Relaxed crystal structures

Co2FeSn (Fm-3m), relaxed in r2SCAN:
{"group": "Fm-3m", "cell": {"a": 5.961}, "sites": [["Co", "8c", 0.25, 0.25, 0.25], ["Fe", "4a", 0, 0, 0], ["Sn", "4b", 0.5, 0.5, 0.5]]}

TaFeSi2 (Immm), relaxed in r2SCAN:
{"group": "Immm", "cell": {"a": 5.032, "b": 7.529, "c": 16.38}, "sites": [["Ta", "4i", 0, 0, 0.1414], ["Ta", "8l", 0, 0.2616, 0.4063], ["Fe", "4g", 0, 0.2508, 0], ["Fe", "8k", 0.25, 0.25, 0.25], ["Si", "4e", 0.2595, 0, 0], ["Si", "4f", 0.2595, 0.5, 0], ["Si", "4i", 0, 0, 0.2995], ["Si", "4j", 0.5, 0, 0.2131], ["Si", "8l", 0, 0.3461, 0.1365]]}

TaFeSi2 (Pbam), relaxed in r2SCAN:
{"group": "Pbam", "cell": {"a": 8.594, "b": 9.595, "c": 7.53}, "sites": [["Ta", "8i", 0.1714, 0.9513, 0.2427], ["Ta", "4g", 0.3316, 0.1809, 0], ["Fe", "8i", 0.0912, 0.2452, 0.2492], ["Fe", "4f", 0, 0.5, 0.2441], ["Si", "8i", 0.3394, 0.1806, 0.3463], ["Si", "4g", 0.0398, 0.1182, 0], ["Si", "4h", 0.0434, 0.1216, 0.5], ["Si", "4g", 0.3784, 0.8941, 0], ["Si", "4h", 0.385, 0.8971, 0.5]]}

MnFeCo2 (P4/mmm), relaxed in r2SCAN:
{"group": "P4/mmm", "cell": {"a": 4.023, "c": 2.838}, "sites": [["Mn", "1a", 0, 0, 0], ["Fe", "1c", 0.5, 0.5, 0], ["Co", "2e", 0, 0.5, 0.5]]}

FeCoNi2 (P4/mmm), relaxed in r2SCAN:
{"group": "P4/mmm", "cell": {"a": 3.482, "c": 3.584}, "sites": [["Fe", "1a", 0, 0, 0], ["Co", "1c", 0.5, 0.5, 0], ["Ni", "2e", 0, 0.5, 0.5]]}
